Relaxed point defects in SnSe (Cmcm)

Each is one defect in a periodic cell, named by the atoms that it adds and removes. Nearby atoms may have rearranged, and its site needn't be the most stable one. Unless it was free, the lattice is the bulk crystal's, which may come from another functional.

One Se vacancy (Se23Sn24, charge +2), relaxed in r2SCAN+rVV10:
47
Lattice="-8.4935 0 4.2439 8.4935 0 8.4879 2.1234 12.0956 0" pbc="T T T"
Sn 0.193 1.723 0.749
Se -0.055 4.722 0.813
Sn 0.001 7.554 1.199
Se -2.148 1.561 2.865
Se 2.111 1.658 2.904
Sn 2.258 4.417 2.927
Sn -2.073 4.367 2.968
Se -2.179 7.572 3.496
Sn -2.126 10.375 3.481
Se 2.068 7.724 3.552
Sn 2.001 10.49 3.651
Sn -4.046 1.496 4.968
Sn 0.228 1.503 4.988
Sn 4.494 1.553 4.992
Se -4.304 4.26 4.998
Se -0.049 4.25 4.98
Se 4.234 4.312 5.009
Se -4.075 10.369 5.404
Sn -4.173 7.583 5.527
Sn 4.221 7.574 5.515
Se -0.04 10.346 5.536
Se 4.143 10.408 5.511
Sn 0.018 7.54 5.556
Sn -2.008 4.418 7.135
Sn 6.452 4.563 7.1
Se -2.145 1.661 7.153
Se 2.078 1.672 7.16
Se 6.384 1.813 7.211
Sn 2.234 4.436 7.153
Sn 6.124 10.646 7.515
Sn -2.192 10.541 7.734
Se -2.19 7.771 7.792
Se 2.011 7.791 7.788
Se 6.257 7.931 7.805
Sn 1.959 10.56 7.832
Sn 0.196 1.583 9.219
Sn 4.45 1.588 9.239
Se -0.035 4.356 9.229
Se 4.194 4.365 9.228
Sn -0.006 7.65 9.789
Sn 4.197 7.634 9.809
Se 4.056 10.447 9.912
Se -0.095 10.459 9.887
Se 2.065 1.745 11.429
Sn 2.244 4.495 11.377
Se 2.067 7.824 12.024
Sn 2.186 10.58 11.959

One Se vacancy (Se23Sn24, charge +1, atomic moments summing to 0.5 μB), relaxed in r2SCAN+rVV10:
47
Lattice="-8.4935 0 4.2439 8.4935 0 8.4879 2.1234 12.0956 0" pbc="T T T"
Sn 0.209 1.698 0.765
Se -0.011 4.471 0.773
Sn 0.065 8.261 1.4
Se -2.115 1.531 2.885
Se 2.134 1.651 2.892
Sn -1.966 4.361 2.914
Sn 2.262 4.418 2.883
Sn 1.766 10.451 3.362
Se -2.198 7.596 3.454
Sn -2.161 10.401 3.49
Se 2.068 7.72 3.555
Sn -4.011 1.468 4.98
Sn 0.278 1.452 4.977
Sn 4.523 1.558 4.985
Se -4.28 4.22 4.966
Se 0.006 4.22 4.982
Se 4.256 4.304 4.985
Se -4.177 10.36 5.434
Sn -4.179 7.597 5.527
Se -0.111 10.328 5.458
Sn 0.013 7.546 5.584
Sn 4.263 7.631 5.571
Se 4.155 10.402 5.571
Se -2.136 1.633 7.122
Sn -1.979 4.387 7.115
Sn 6.505 4.517 7.138
Se 2.129 1.662 7.179
Se 6.373 1.766 7.166
Sn 2.287 4.426 7.152
Sn 6.04 10.654 7.602
Se -2.221 7.758 7.777
Se 1.967 7.78 7.767
Sn -2.244 10.548 7.795
Sn 1.911 10.572 7.832
Se 6.28 7.932 7.887
Sn 4.49 1.57 9.24
Se -0.017 4.338 9.205
Se 4.252 4.364 9.237
Sn 0.241 1.572 9.256
Sn -0.024 7.668 9.823
Sn 4.188 7.655 9.838
Se -0.128 10.443 9.847
Se 4.009 10.451 9.837
Se 2.101 1.712 11.387
Sn 2.254 4.461 11.392
Sn 2.131 10.559 12.012
Se 1.989 7.818 12.071

One Sn vacancy (Se24Sn23, charge -2), loosely relaxed in r2SCAN+rVV10:
47
Lattice="-8.4935 0 4.2439 8.4935 0 8.4879 2.1234 12.0956 0" pbc="T T T"
Sn 0.223 1.577 0.703
Se 0.026 4.368 0.729
Se -0.107 10.545 1.32
Se 2.17 1.722 2.912
Se -2.081 1.78 2.918
Sn 2.221 4.527 2.893
Sn -1.984 4.558 2.859
Sn 1.872 10.49 3.441
Se 1.999 7.784 3.482
Sn -2.245 10.476 3.483
Se -2.148 7.757 3.573
Sn -4.02 1.542 4.926
Sn 0.247 1.504 4.93
Sn 4.471 1.518 4.932
Se -4.225 4.324 4.98
Se 0.02 4.306 4.962
Se 4.277 4.286 4.959
Sn -4.29 7.679 5.542
Sn -0.043 7.656 5.485
Se -4.317 10.427 5.536
Se 4.165 10.384 5.543
Sn 4.145 7.625 5.582
Se -0.035 10.42 5.57
Se 2.141 1.685 7.119
Sn 2.253 4.442 7.149
Sn -1.999 4.461 7.145
Se -2.082 1.692 7.162
Se 6.429 1.703 7.166
Sn 6.469 4.481 7.187
Se -2.214 7.763 7.739
Se 6.295 7.761 7.704
Se 2.126 7.785 7.792
Sn 6.208 10.442 7.837
Sn -2.341 10.501 7.806
Sn 1.945 10.511 7.796
Sn 4.603 1.42 9.234
Sn 0.249 1.522 9.163
Se 0.047 4.305 9.208
Se 4.292 4.252 9.203
Se -0.069 10.423 9.776
Se 4.22 10.399 9.835
Sn 4.093 7.64 9.876
Sn -0.153 7.669 9.956
Se 2.155 1.697 11.422
Sn 2.248 4.465 11.386
Se 2.067 7.791 11.944
Sn 1.859 10.502 12.136

One Sn vacancy (Se24Sn23, charge -1, atomic moments summing to 0.7 μB), relaxed in r2SCAN+rVV10:
47
Lattice="-8.4935 0 4.2439 8.4935 0 8.4879 2.1234 12.0956 0" pbc="T T T"
Sn 0.247 1.578 0.727
Se 0.047 4.352 0.735
Se -0.093 10.424 1.356
Se -2.09 1.748 2.889
Se 2.185 1.712 2.904
Sn -1.957 4.528 2.872
Sn 2.247 4.511 2.898
Sn -2.284 10.46 3.443
Sn 1.85 10.473 3.423
Se 2.007 7.762 3.537
Se -2.185 7.735 3.61
Sn 0.292 1.519 4.939
Sn 4.521 1.534 4.949
Sn -3.988 1.567 4.94
Se 0.016 4.323 4.944
Se -4.224 4.348 4.964
Se 4.292 4.306 4.973
Sn -4.322 7.685 5.549
Sn -0.048 7.682 5.509
Se -4.333 10.432 5.535
Sn 4.153 7.631 5.603
Se -0.037 10.438 5.61
Se 4.177 10.396 5.58
Se -2.081 1.694 7.134
Se 2.145 1.691 7.102
Sn 2.26 4.447 7.141
Sn -1.99 4.46 7.144
Se 6.435 1.687 7.161
Sn 6.502 4.467 7.178
Se 6.314 7.741 7.682
Se -2.231 7.758 7.745
Sn 1.897 10.509 7.744
Se 2.091 7.776 7.8
Sn 6.203 10.431 7.823
Sn -2.391 10.51 7.788
Sn 4.569 1.5 9.233
Sn 0.274 1.554 9.186
Se 0.033 4.339 9.199
Se 4.269 4.312 9.181
Se -0.071 10.443 9.779
Sn -0.141 7.695 9.926
Sn 4.102 7.68 9.878
Se 4.228 10.417 9.865
Se 2.151 1.677 11.401
Sn 2.249 4.452 11.404
Se 2.071 7.731 11.911
Sn 1.823 10.451 12.108

One interstitial Se atom (Se25Sn24, charge -2), loosely relaxed in r2SCAN+rVV10:
49
Lattice="-8.4935 0 4.2439 8.4935 0 8.4879 2.1234 12.0956 0" pbc="T T T"
Sn 0.431 1.674 0.706
Se 0.184 4.572 0.65
Sn -0.209 7.626 1.186
Se -0.27 10.445 1.186
Se -1.641 1.521 2.477
Se 2.234 1.868 2.816
Sn 2.298 4.599 2.943
Se -5.503 2.075 3.186
Sn -1.978 4.193 3.209
Sn -2.334 10.455 3.269
Se 1.888 7.824 3.351
Se -2.238 7.757 3.489
Sn 1.892 10.705 3.464
Se 4.487 4.271 4.826
Se 0.34 4.34 4.998
Se -4.314 5.2 4.998
Sn 4.491 1.545 5.197
Sn -4.426 0.802 5.349
Sn 0.012 1.485 5.38
Sn -0.116 7.559 5.424
Sn 4.027 7.65 5.432
Sn -4.493 7.875 5.41
Se -4.714 10.875 5.356
Se -2.498 2.671 5.462
Se 4.009 10.393 5.458
Se -0.133 10.299 5.575
Se 2.351 1.581 7.13
Se 6.524 1.736 7.084
Sn 2.327 4.394 7.207
Sn 6.539 4.51 7.196
Sn -1.914 4.731 7.212
Se -2.449 7.779 7.61
Se 6.05 7.758 7.684
Sn 1.71 10.441 7.695
Sn 6.089 10.597 7.735
Se -1.326 0.976 7.828
Se 1.905 7.441 7.82
Sn -2.381 10.56 7.788
Se 0.206 4.178 9.078
Se 4.541 4.296 9.149
Sn 4.631 1.52 9.386
Sn 0.504 1.503 9.664
Sn -0.196 7.474 9.712
Sn 4.053 7.546 9.699
Se -0.385 10.212 9.686
Se 4.11 10.378 9.807
Sn 2.317 4.771 11.553
Se 1.802 7.911 11.867
Sn 1.838 10.687 11.905

One interstitial Sn atom (Se24Sn25, charge +4), loosely relaxed in r2SCAN+rVV10:
49
Lattice="-8.4935 0 4.2439 8.4935 0 8.4879 2.1234 12.0956 0" pbc="T T T"
Sn 0.023 1.631 0.633
Se 0.04 4.397 0.724
Sn -0.062 7.651 1.27
Se 0.038 10.389 1.301
Se -2.045 1.622 2.504
Se 2.141 1.586 2.834
Sn -2.051 4.457 2.919
Sn 2.12 4.561 2.96
Se -2.133 7.662 3.392
Sn -2.29 10.417 3.431
Sn 2.085 10.4 3.362
Se 2.153 7.65 3.471
Sn -4.758 1.797 4.932
Se 0.026 4.328 5.042
Se -4.218 4.39 5.016
Se 4.216 4.37 5.032
Sn 0.672 1.672 5.116
Sn -2.096 0.801 5.165
Sn 4.258 1.605 5.174
Se -0.012 10.304 5.413
Sn -0.037 7.377 5.52
Sn -4.273 7.638 5.535
Se 4.271 10.434 5.548
Sn 4.204 7.663 5.565
Se -4.182 10.384 5.555
Se 6.357 1.713 7.174
Sn 6.335 4.606 7.213
Sn -2.172 4.569 7.288
Sn 2.148 4.573 7.306
Se 2.042 1.624 7.414
Se 2.085 7.672 7.608
Se -2.105 1.708 7.682
Se -2.045 7.726 7.69
Se 6.393 7.762 7.707
Sn 6.175 10.551 7.745
Sn -2.297 10.482 7.764
Sn 1.999 10.471 7.835
Sn 4.339 1.704 9.231
Se 4.274 4.448 9.274
Se 0.016 4.502 9.303
Sn 0.006 1.777 9.404
Se 4.168 10.409 9.733
Sn -0.093 7.724 9.822
Sn 4.174 7.66 9.774
Se 0.038 10.476 9.861
Se 2.235 1.613 11.26
Sn 2.113 4.685 11.439
Se 2.187 7.692 11.953
Sn 1.936 10.527 12

One interstitial Sn atom (Se24Sn25, charge +2), relaxed in r2SCAN+rVV10:
49
Lattice="-8.4935 0 4.2439 8.4935 0 8.4879 2.1234 12.0956 0" pbc="T T T"
Sn 0.348 1.515 0.692
Se 0.238 4.377 0.673
Sn -0.229 7.498 1.355
Se -0.033 10.293 1.406
Sn -3.783 0.271 2.506
Se 2.328 1.648 2.907
Se -1.532 1.722 2.881
Sn -2.011 4.486 3.029
Sn 2.246 4.456 3.043
Se -2.237 7.401 3.464
Se 2.013 7.695 3.634
Sn 1.764 10.453 3.612
Sn -2.622 10.024 3.859
Se -4.108 4.327 4.921
Se 4.468 4.321 4.931
Sn 4.551 1.554 4.965
Sn 0.164 1.471 5.085
Se 0.287 4.241 5.054
Sn -4.083 1.637 5.338
Se -0.241 10.308 5.588
Sn -4.594 7.546 5.749
Sn -0.274 7.545 5.718
Sn 4.016 7.591 5.677
Se -4.481 10.342 5.746
Se 4.162 10.357 5.681
Se 6.647 1.788 7.015
Se -1.973 1.671 7.101
Sn 2.218 4.566 7.146
Se 2.468 1.712 7.155
Sn -1.991 4.497 7.243
Sn 6.656 4.633 7.172
Se -2.247 7.742 7.832
Se 1.984 7.775 7.771
Se 6.301 7.8 7.82
Sn 1.73 10.55 7.766
Sn 6.026 10.55 7.768
Sn -2.459 10.53 7.883
Sn 4.593 1.974 8.715
Se 0.203 4.293 9.092
Se 4.619 4.583 9.248
Sn 0.436 1.54 9.258
Sn -0.215 7.652 9.896
Sn 3.996 7.675 9.855
Se -0.112 10.41 9.855
Se 4.158 10.435 9.915
Se 2.286 1.868 11.313
Sn 2.276 4.624 11.459
Se 2.051 7.797 12.042
Sn 1.822 10.6 12.026

One interstitial Sn atom (Se24Sn25, charge +3, atomic moments summing to 0.7 μB), loosely relaxed in r2SCAN+rVV10:
49
Lattice="-8.4935 0 4.2439 8.4935 0 8.4879 2.1234 12.0956 0" pbc="T T T"
Sn 0.043 1.584 0.653
Se 0.037 4.38 0.689
Sn -0.082 7.655 1.268
Se 0.016 10.414 1.3
Se -1.998 1.701 2.534
Se 2.145 1.624 2.778
Sn -2.061 4.475 2.883
Sn 2.096 4.537 2.939
Se -2.17 7.718 3.385
Sn 2.063 10.405 3.376
Se 2.138 7.675 3.484
Sn -2.295 10.453 3.454
Sn -4.686 1.833 4.953
Se 0.015 4.326 5.02
Se 4.199 4.348 4.998
Sn 0.729 1.677 5.1
Se -4.173 4.428 5.05
Sn -2.023 0.786 5.182
Sn 4.317 1.566 5.191
Se -0.066 10.297 5.416
Sn -0.027 7.373 5.543
Sn -4.3 7.658 5.53
Se 4.253 10.445 5.55
Sn 4.19 7.659 5.567
Se -4.21 10.414 5.563
Se 6.352 1.755 7.161
Sn 6.317 4.568 7.194
Sn 2.127 4.539 7.309
Sn -2.183 4.574 7.281
Se 2.068 1.691 7.396
Se 2.048 7.698 7.605
Se -2.092 1.775 7.666
Se -2.07 7.752 7.714
Se 6.375 7.766 7.724
Sn 6.179 10.556 7.745
Sn -2.289 10.514 7.784
Sn 1.991 10.494 7.853
Sn 4.391 1.557 9.248
Se 4.275 4.388 9.238
Se 0.054 4.398 9.325
Sn 0.034 1.591 9.389
Se 4.149 10.419 9.709
Sn 4.154 7.649 9.806
Sn -0.1 7.691 9.829
Se 0.011 10.456 9.852
Se 2.263 1.709 11.309
Sn 2.092 4.602 11.373
Se 2.162 7.74 11.974
Sn 1.939 10.543 12.008

Sn in place of one Se atom (Se23Sn25, charge -2), relaxed in r2SCAN+rVV10:
48
Lattice="-8.4935 0 4.2439 8.4935 0 8.4879 2.1234 12.0956 0" pbc="T T T"
Sn 0.262 1.585 0.716
Sn -0.038 4.519 0.727
Sn -0.101 7.551 1.245
Se -0.007 10.498 1.318
Se 2.06 1.56 2.846
Sn 2.158 4.336 2.84
Se -2.134 1.693 2.872
Sn -1.997 4.459 2.925
Se -2.088 7.745 3.517
Se 2.138 7.721 3.52
Sn -2.358 10.532 3.524
Sn 1.879 10.508 3.508
Sn -4.027 1.525 4.927
Se 4.22 4.185 4.898
Sn 0.248 1.468 4.986
Sn 4.548 1.493 5.024
Se -0.049 4.207 4.986
Se -4.328 4.284 5.027
Sn -4.383 7.575 5.543
Se -4.286 10.345 5.519
Sn -0.122 7.595 5.574
Sn 4.135 7.587 5.587
Se -0.004 10.348 5.572
Se 4.255 10.357 5.59
Se -2.107 1.623 7.131
Se 2.141 1.676 7.114
Se 6.38 1.772 7.086
Sn 2.284 4.466 7.101
Sn 6.437 4.58 7.12
Sn -2.01 4.4 7.18
Se -2.118 7.747 7.782
Se 2.135 7.794 7.789
Se 6.374 7.849 7.777
Sn -2.314 10.551 7.84
Sn 1.888 10.578 7.803
Sn 6.157 10.637 7.822
Se 0.048 4.331 9.103
Se 4.293 4.352 9.085
Sn 0.286 1.597 9.231
Sn 4.526 1.586 9.188
Se -0.05 10.427 9.776
Se 4.25 10.419 9.822
Sn -0.158 7.665 9.854
Sn 4.075 7.651 9.876
Se 2.17 1.739 11.364
Sn 2.202 4.577 11.516
Se 2.127 7.793 12.033
Sn 1.95 10.828 12.2

Sn in place of one Se atom (Se23Sn25, charge -1, atomic moments summing to 0.7 μB), relaxed in r2SCAN+rVV10:
48
Lattice="-8.4935 0 4.2439 8.4935 0 8.4879 2.1234 12.0956 0" pbc="T T T"
Sn 0.18 1.529 0.683
Sn 0.011 4.51 0.775
Sn -0.079 7.568 1.311
Se -0.008 10.466 1.289
Se 2.138 1.608 2.946
Se -2.15 1.684 2.881
Sn 2.156 4.364 2.855
Sn -2.048 4.451 2.892
Se -2.07 7.741 3.505
Se 2.129 7.714 3.469
Sn -2.272 10.521 3.542
Sn 1.925 10.519 3.49
Sn -4.11 1.576 4.893
Sn 0.147 1.553 4.927
Sn 4.409 1.563 4.931
Se 4.24 4.331 4.948
Se -0.031 4.318 4.955
Se -4.277 4.339 5.113
Se 4.241 10.398 5.546
Sn -4.344 7.62 5.581
Sn -0.08 7.645 5.608
Sn 4.156 7.643 5.596
Se -4.227 10.383 5.556
Se 0.027 10.405 5.56
Se 2.109 1.671 7.116
Se 6.393 1.7 7.137
Sn -2.096 4.444 7.109
Sn 6.41 4.454 7.135
Se -2.099 1.678 7.188
Sn 2.218 4.434 7.151
Se 6.379 7.768 7.75
Se -2.089 7.762 7.767
Se 2.16 7.757 7.763
Sn -2.292 10.544 7.808
Sn 1.964 10.541 7.824
Sn 6.202 10.555 7.82
Se 4.284 4.335 9.085
Sn 0.161 1.583 9.164
Sn 4.436 1.551 9.158
Se 0.052 4.352 9.231
Se 0.006 10.409 9.806
Se 4.27 10.386 9.814
Sn 4.13 7.614 9.887
Sn -0.104 7.652 9.874
Se 2.173 1.707 11.407
Sn 2.108 4.497 11.407
Se 2.154 7.801 12.024
Sn 1.96 10.674 12.114
